Relaxed structures from a DFT study of one Rh atom on free-standing monolayer 1H-MoS2 with one S vacancy in the upper face

They can include metastable forms and reference structures, such as a clean host or a free molecule. Learned potentials proposed many of the starting structures, and made any amorphous part.

A slab (Mo27RhS53, net moment 3 μB), relaxed in r2SCAN+rVV10:
81
Lattice="14.2758 8.2421 0 -14.2758 8.2421 0 0 0 17" pbc="T T F"
S -1.606 2.767 6.811
S 1.59 2.764 6.815
S -11.086 8.238 6.815
S 11.092 8.247 6.826
S 14.26 8.234 6.786
S -1.588 13.726 6.826
S 1.593 13.71 6.811
S 4.757 2.747 6.879
S -6.343 5.495 6.877
S -3.182 5.505 6.869
S -0.005 5.518 6.854
S 3.176 5.492 6.88
S 6.343 5.491 6.89
S 9.513 5.493 6.877
S -7.931 8.247 6.879
S -4.764 8.25 6.888
S 1.587 8.244 6.877
S 4.762 8.234 6.888
S 7.931 8.238 6.882
S -1.595 8.252 6.877
S -6.349 10.991 6.89
S -3.176 10.993 6.882
S -0.006 10.984 6.869
S 3.176 10.976 6.869
S 6.349 10.977 6.877
S 9.509 10.988 6.868
S 4.777 13.721 6.853
Mo -1.573 0.93 8.341
Mo 1.553 0.896 8.315
Mo 0.019 14.658 8.34
Mo 3.156 3.65 8.422
Mo -3.173 3.662 8.412
Mo -0.013 3.66 8.379
Mo 6.338 3.66 8.445
Mo -7.936 6.409 8.426
Mo -4.761 6.412 8.437
Mo -1.591 6.413 8.424
Mo 1.582 6.407 8.427
Mo 4.755 6.403 8.445
Mo 7.935 6.41 8.441
Mo 11.124 6.423 8.402
Mo -9.537 9.151 8.421
Mo -6.352 9.159 8.445
Mo -3.174 9.165 8.442
Mo -0.002 9.16 8.432
Mo 3.172 9.156 8.437
Mo 6.349 9.153 8.442
Mo 9.531 9.157 8.423
Mo -4.757 11.91 8.441
Mo -1.58 11.919 8.423
Mo 1.585 11.906 8.412
Mo 4.758 11.9 8.423
Mo 7.931 11.903 8.432
Mo 3.164 14.644 8.378
S -1.556 2.699 9.935
S 1.514 2.676 9.93
S -11.2 8.216 9.929
S 11.19 8.251 9.948
S -1.535 13.81 9.948
S 1.56 13.788 9.934
S -4.748 2.745 9.979
S 4.735 2.734 9.987
S -6.351 5.494 9.988
S -3.168 5.484 9.982
S -0.008 5.474 9.964
S 3.155 5.475 9.988
S 6.346 5.493 10.001
S 9.544 5.511 9.982
S -7.956 8.237 9.988
S -4.762 8.243 9.998
S -1.586 8.24 9.99
S 1.582 8.237 9.989
S 4.757 8.24 9.998
S 7.951 8.244 9.993
S -6.346 10.992 10.001
S -3.161 11.007 9.993
S 0.003 11.001 9.98
S 3.165 10.999 9.982
S 6.343 10.991 9.99
S 4.737 13.741 9.963
Rh 0.077 0.044 10.214

A slab (Mo27RhS53, net moment 3 μB), relaxed in r2SCAN+rVV10:
81
Lattice="14.2758 8.2421 0 -14.2758 8.2421 0 0 0 17" pbc="T T F"
S 0.012 0.012 6.785
S -1.593 2.79 6.814
S 1.603 2.789 6.812
S -11.097 8.269 6.828
S 11.087 8.261 6.815
S -1.595 13.731 6.809
S 1.587 13.746 6.825
S -4.759 2.768 6.879
S 4.763 2.767 6.87
S -9.515 5.515 6.877
S -6.346 5.513 6.89
S -3.179 5.517 6.878
S 0.003 5.543 6.853
S 3.181 5.527 6.87
S 6.341 5.517 6.878
S 9.498 5.502 6.854
S -7.936 8.261 6.883
S -4.765 8.257 6.887
S -1.59 8.267 6.876
S 1.594 8.275 6.877
S 4.764 8.271 6.889
S 7.932 8.27 6.881
S -6.352 11 6.878
S -3.179 10.998 6.868
S 0.004 11.005 6.867
S 3.176 11.014 6.882
S 6.347 11.012 6.891
Mo -1.554 0.922 8.315
Mo 1.567 0.951 8.342
Mo -0.02 14.677 8.339
Mo -6.34 3.682 8.445
Mo -3.159 3.674 8.42
Mo 0.01 3.684 8.378
Mo 3.17 3.684 8.413
Mo 6.342 3.683 8.433
Mo -11.127 6.444 8.403
Mo -7.938 6.433 8.441
Mo -4.758 6.427 8.444
Mo -1.585 6.431 8.426
Mo 1.59 6.436 8.424
Mo 4.76 6.434 8.438
Mo 7.935 6.431 8.428
Mo 11.112 6.423 8.379
Mo -9.535 9.18 8.425
Mo -6.353 9.176 8.442
Mo -3.175 9.178 8.436
Mo 0 9.182 8.431
Mo 3.173 9.187 8.442
Mo 6.352 9.181 8.446
Mo 9.538 9.173 8.423
Mo -4.761 11.922 8.423
Mo -1.587 11.927 8.41
Mo 1.578 11.939 8.422
Mo 4.755 11.932 8.441
S -1.52 2.703 9.927
S 1.551 2.722 9.935
S 11.206 8.237 9.932
S -11.197 8.271 9.949
S -1.56 13.808 9.934
S 1.533 13.828 9.947
S -4.736 2.757 9.987
S 4.745 2.767 9.981
S -9.546 5.533 9.982
S -6.348 5.515 10.001
S -3.158 5.499 9.987
S 0.005 5.498 9.963
S 3.166 5.507 9.982
S 6.35 5.516 9.989
S 9.538 5.521 9.964
S -7.954 8.266 9.993
S -4.76 8.262 9.997
S -1.585 8.26 9.987
S 1.584 8.263 9.99
S 4.76 8.265 9.999
S 7.956 8.26 9.989
S -6.345 11.014 9.99
S -3.167 11.021 9.981
S -0.005 11.022 9.979
S 3.159 11.028 9.993
S 6.345 11.015 10.001
Rh -0.083 0.064 10.215

A slab (Mo27RhS53, net moment 3 μB), relaxed in r2SCAN+rVV10:
81
Lattice="14.2758 8.2421 0 -14.2758 8.2421 0 0 0 17" pbc="T T F"
Rh -0.002 14.541 6.28
S -0.002 0.041 7.428
S -1.727 13.691 7.42
S 1.724 13.69 7.421
S -1.617 2.735 7.531
S 1.615 2.734 7.531
S -11.073 8.269 7.517
S 11.071 8.269 7.518
S -4.771 2.757 7.594
S 4.769 2.757 7.594
S -9.476 5.496 7.573
S -6.335 5.498 7.608
S -3.178 5.494 7.595
S -0.001 5.493 7.573
S 3.176 5.494 7.595
S 6.333 5.498 7.608
S 9.474 5.496 7.573
S -7.92 8.249 7.6
S -4.762 8.24 7.61
S -1.592 8.24 7.59
S 1.591 8.24 7.59
S 4.76 8.24 7.61
S 7.918 8.249 7.601
S -6.353 10.988 7.604
S -3.191 10.975 7.581
S -0.001 10.99 7.557
S 3.19 10.975 7.581
S 6.351 10.988 7.604
Mo -12.71 9.106 9.026
Mo 12.708 9.108 9.027
Mo -0.001 14.71 8.977
Mo -3.166 3.648 9.136
Mo -0.001 3.618 9.087
Mo 3.164 3.648 9.136
Mo -11.097 6.444 9.078
Mo -1.584 6.401 9.142
Mo 1.581 6.4 9.142
Mo 11.096 6.445 9.078
Mo -9.527 9.165 9.136
Mo -0.001 9.166 9.131
Mo 9.525 9.165 9.137
Mo -4.759 11.914 9.142
Mo -1.585 11.924 9.097
Mo 1.583 11.923 9.098
Mo 4.757 11.913 9.143
Mo -6.343 3.666 9.163
Mo 6.341 3.666 9.163
Mo -7.926 6.417 9.155
Mo -4.752 6.408 9.166
Mo 4.75 6.407 9.166
Mo 7.924 6.417 9.155
Mo -6.346 9.162 9.166
Mo -3.171 9.162 9.153
Mo 3.169 9.162 9.154
Mo 6.344 9.162 9.166
S -1.538 2.65 10.634
S 1.536 2.648 10.633
S -11.195 8.239 10.647
S 11.193 8.24 10.647
S -1.526 13.845 10.578
S 1.525 13.845 10.578
S -4.742 2.742 10.707
S 4.74 2.742 10.706
S -0.001 5.443 10.674
S -9.549 5.518 10.681
S -6.345 5.499 10.72
S -3.153 5.474 10.707
S 3.151 5.474 10.706
S 6.343 5.498 10.72
S 9.548 5.518 10.682
S -7.951 8.249 10.712
S -4.751 8.247 10.719
S -1.575 8.242 10.697
S 1.573 8.242 10.697
S 4.749 8.247 10.72
S 7.949 8.249 10.712
S -6.337 11.001 10.715
S -3.15 11.02 10.689
S -0.001 11.025 10.663
S 3.149 11.02 10.689
S 6.335 11.001 10.715

A slab (Mo27RhS53, net moment 1 μB), relaxed in r2SCAN+rVV10:
81
Lattice="14.2758 8.2421 0 -14.2758 8.2421 0 0 0 17" pbc="T T F"
Rh -0.001 3.614 6.295
S -1.704 2.669 7.423
S 1.701 2.669 7.423
S -0.001 16.466 7.438
S -0.001 5.543 7.486
S -11.08 8.219 7.506
S 11.078 8.219 7.506
S -1.568 13.708 7.522
S 1.565 13.708 7.522
S -6.354 5.475 7.589
S -3.198 5.474 7.561
S 3.196 5.474 7.561
S 6.352 5.475 7.589
S -7.925 8.223 7.584
S -4.764 8.227 7.595
S -1.599 8.228 7.58
S 1.597 8.228 7.58
S 4.762 8.227 7.595
S 7.923 8.223 7.584
S -9.491 10.971 7.574
S -6.34 10.966 7.593
S -3.17 10.97 7.585
S -0.001 10.964 7.577
S 3.168 10.97 7.585
S 6.338 10.966 7.593
S 9.489 10.971 7.574
S -4.766 13.708 7.571
S 4.764 13.708 7.571
Mo -0.001 3.564 9.039
Mo -12.719 9.111 8.986
Mo 12.717 9.111 8.986
Mo -0.001 14.702 9.024
Mo -3.182 3.637 9.108
Mo 3.18 3.638 9.108
Mo -7.942 6.393 9.14
Mo -4.763 6.387 9.141
Mo -1.609 6.368 9.111
Mo 1.606 6.368 9.111
Mo 4.761 6.387 9.141
Mo 7.94 6.393 9.14
Mo -9.532 9.135 9.119
Mo -3.171 9.142 9.146
Mo -0.001 9.131 9.132
Mo 3.169 9.142 9.146
Mo 9.529 9.135 9.119
Mo -7.926 11.884 9.146
Mo -4.75 11.889 9.142
Mo -1.575 11.901 9.124
Mo 1.573 11.901 9.124
Mo 4.748 11.889 9.142
Mo 7.923 11.884 9.146
Mo -3.146 14.645 9.083
Mo 3.143 14.645 9.083
Mo -6.35 9.138 9.152
Mo 6.347 9.138 9.152
S -1.532 2.645 10.592
S 1.529 2.645 10.592
S -0.001 5.385 10.608
S -11.208 8.225 10.625
S 11.206 8.225 10.625
S -1.535 13.808 10.633
S 1.532 13.808 10.633
S -6.354 5.477 10.7
S -3.164 5.451 10.683
S 3.162 5.451 10.683
S 6.352 5.477 10.7
S -7.959 8.224 10.697
S -4.757 8.219 10.704
S -1.581 8.197 10.685
S 1.579 8.196 10.685
S 4.755 8.219 10.704
S 7.957 8.224 10.697
S -9.534 10.96 10.685
S -6.338 10.974 10.705
S -3.155 10.988 10.696
S -0.001 10.977 10.685
S 3.153 10.988 10.696
S 6.336 10.974 10.705
S 9.531 10.96 10.685
S -4.72 13.738 10.675
S 4.718 13.738 10.674

A slab (Mo27RhS53, net moment 3 μB), relaxed in r2SCAN+rVV10:
81
Lattice="14.2758 8.2421 0 -14.2758 8.2421 0 0 0 17" pbc="T T F"
S 13.851 8.008 6.443
S 10.928 8.214 6.798
S -1.691 13.604 6.801
S -1.548 2.772 6.922
S 9.4 5.428 6.924
S -0.013 10.981 6.941
S 9.503 10.983 6.937
S 1.61 13.757 6.92
S -9.527 5.52 7.043
S -6.342 5.485 6.99
S -3.166 5.473 6.974
S 0.02 5.47 7.05
S -4.765 8.215 6.999
S -1.588 8.229 6.97
S 1.578 8.249 6.995
S 4.727 8.249 7.002
S 7.855 8.211 6.951
S -3.235 10.943 6.952
S 3.151 11.007 6.975
S 6.329 10.993 6.967
S 6.277 5.438 7.055
S 3.163 5.513 7.058
S -7.914 8.227 7.051
S -6.428 10.963 7.053
S 4.694 2.714 7.244
S 1.633 2.757 7.243
S -11.042 8.269 7.209
Rh -13.186 8.816 8.009
Mo 12.597 9.019 8.245
Mo -0.171 14.662 8.254
Mo -3.234 14.616 8.381
Mo -3.166 3.608 8.497
Mo -4.74 6.372 8.546
Mo -1.6 6.412 8.541
Mo 7.894 6.397 8.535
Mo -3.171 9.142 8.53
Mo 9.473 9.132 8.467
Mo -0.016 9.178 8.526
Mo 3.146 9.195 8.55
Mo 6.329 9.168 8.53
Mo -4.789 11.881 8.535
Mo -1.629 11.882 8.47
Mo 1.538 11.942 8.499
Mo 4.751 11.893 8.538
Mo 7.938 11.882 8.521
Mo -0.019 3.662 8.641
Mo -7.881 6.382 8.593
Mo 1.586 6.468 8.6
Mo 4.745 6.458 8.603
Mo -6.307 9.125 8.599
Mo 3.162 14.646 8.627
Mo 6.327 3.654 8.671
Mo 3.142 3.871 8.791
Mo -9.348 9.03 8.784
Mo -11.854 9.638 9.586
S 11.15 8.181 9.931
S -1.617 13.809 9.934
S -1.591 2.531 9.987
S 9.532 5.504 10.04
S 1.398 13.855 9.984
S -6.295 5.429 10.115
S -3.158 5.425 10.084
S -0.057 5.563 10.125
S -4.693 8.2 10.114
S 7.931 8.241 10.071
S -1.59 8.254 10.089
S 1.554 8.32 10.12
S 4.754 8.321 10.116
S 9.528 10.936 10.054
S -3.174 10.992 10.071
S -0.04 11.029 10.058
S 3.119 11.042 10.085
S 6.352 10.983 10.087
S 4.786 13.657 10.117
S 6.352 5.534 10.16
S 3.183 5.722 10.248
S -7.725 8.138 10.241
S -6.308 10.976 10.159
S 4.73 2.731 10.27
S -10.713 7.941 10.545
S 1.511 3.225 10.557
